Relaxed structures: MgS0.3125Se0.6875/Cd0.875Mg0.125S0.3125Se0.6875 on InP(001)

Each layer is strained to the substrate's lattice, and an alloy is one quasirandom cell.

Bulk Cd0.875Mg0.125S0.3125Se0.6875, strained in its (001) plane (14 Cd, 2 Mg, 5 S and 11 Se atoms), relaxed in r2SCAN+rVV10:
32
Lattice="8.3226 0 0 0 8.3226 0 0 0 12.3897" pbc="T T T"
Cd 4.161 4.169 0.764
Cd 8.317 4.175 0.773
Cd 4.098 8.316 0.838
Cd 0.064 8.31 0.85
S 2.092 0.012 2.391
Se 6.232 0.014 2.376
Se 2.085 4.143 2.379
Se 6.233 4.144 2.372
Cd 6.169 6.237 3.945
Cd 2.15 6.294 3.896
Cd 2.093 2.021 3.956
Cd 6.232 2.08 4.01
S 0.015 2.06 5.434
Se 0.01 6.261 5.425
S 4.148 2.109 5.48
S 4.148 6.208 5.475
Mg 4.157 4.161 6.832
Cd 0.03 4.107 6.937
Cd 4.196 8.318 6.918
Cd 8.275 0.053 6.985
Se 6.177 4.153 8.415
S 6.22 0.001 8.459
Se 2.171 4.224 8.458
Se 2.092 8.283 8.509
Cd 6.233 2.029 9.982
Cd 2.09 2.11 10.018
Mg 2.081 6.24 10.032
Cd 6.234 6.286 9.985
Se 4.171 2.057 11.61
Se 8.314 2.059 11.601
Se 0.037 6.265 11.56
Se 4.116 6.266 11.567

A superlattice of the two layers (22 Cd, 26 Mg, 18 S and 30 Se atoms), relaxed in r2SCAN:
96
Lattice="8.3226 0 0 0 8.3226 0 0 0 35.9326" pbc="T T T"
Mg 0.013 4.108 0.708
Mg 4.145 4.156 0.673
Mg 0.06 0.049 0.795
Mg 4.1 0.004 0.769
Se 2.083 4.163 2.189
Se 6.237 4.164 2.166
S 2.082 8.319 2.2
Se 6.24 8.316 2.209
Mg 2.029 2.022 3.596
Mg 2.077 6.297 3.628
Mg 6.298 2.094 3.665
Mg 6.245 6.224 3.699
S 0.025 2.085 5.03
Se 4.139 2.088 5.041
S 0.024 6.235 5.016
S 4.138 6.235 5.013
Mg 0.071 4.166 6.393
Mg 0.006 8.316 6.354
Mg 4.157 8.254 6.412
Mg 4.093 4.229 6.454
Se 6.257 4.171 7.849
S 2.068 4.172 7.853
Se 2.066 8.311 7.87
Se 6.258 8.312 7.86
Mg 2.083 2.149 9.275
Mg 6.241 2.079 9.346
Mg 2.074 6.173 9.293
Mg 6.247 6.242 9.361
Se 0.024 2.081 10.814
Se 4.139 2.081 10.818
Se 0.022 6.239 10.813
Se 4.138 6.24 10.821
Mg 4.089 0 12.337
Mg 4.163 4.16 12.318
Mg 8.321 4.168 12.299
Mg 0.075 8.312 12.313
Se 6.256 8.305 13.74
Se 2.069 4.177 13.793
Se 6.254 4.179 13.808
S 2.068 8.305 13.761
Mg 2.002 2.009 15.157
Mg 6.325 2.054 15.231
Mg 2.076 6.313 15.229
Mg 6.248 6.271 15.302
S 0.027 2.043 16.609
Se 4.139 2.047 16.559
S 0.025 6.28 16.606
S 4.138 6.279 16.585
Cd 0.022 4.166 18.05
Cd 4.141 4.203 18.069
Cd 0.06 8.319 18.161
Cd 4.104 8.287 18.167
S 2.088 0.008 19.716
Se 6.239 0.012 19.709
Se 6.244 4.145 19.659
Se 2.08 4.151 19.704
Cd 2.145 6.296 21.239
Cd 2.096 2.024 21.286
Cd 6.232 2.095 21.335
Cd 6.178 6.222 21.273
S 0.014 2.063 22.777
S 4.151 2.114 22.824
S 4.154 6.201 22.818
Se 0.007 6.26 22.779
Mg 4.149 4.16 24.196
Cd 8.279 0.056 24.345
Cd 0.026 4.105 24.3
Cd 4.197 8.316 24.274
S 6.221 0.003 25.829
Se 2.168 4.219 25.83
Se 6.169 4.153 25.782
Se 2.095 8.28 25.884
Cd 6.231 2.031 27.365
Cd 2.092 2.109 27.409
Mg 2.083 6.231 27.413
Cd 6.231 6.286 27.368
Se 0.038 6.256 28.949
Se 4.174 2.062 29.011
Se 8.311 2.068 28.998
Se 4.114 6.261 28.964
Cd 4.175 4.171 30.576
Cd 8.304 4.178 30.584
Cd 0.062 8.308 30.635
Cd 4.099 8.315 30.635
S 2.085 0.014 32.19
Se 6.237 0.013 32.181
Se 2.085 4.144 32.185
Se 6.233 4.148 32.223
Cd 2.147 6.295 33.711
Cd 2.083 2.024 33.773
Cd 6.167 6.262 33.797
Cd 6.239 2.058 33.856
S 4.134 2.05 35.314
S 0.026 2.051 35.306
Se 0.025 6.268 35.282
S 4.128 6.27 35.324
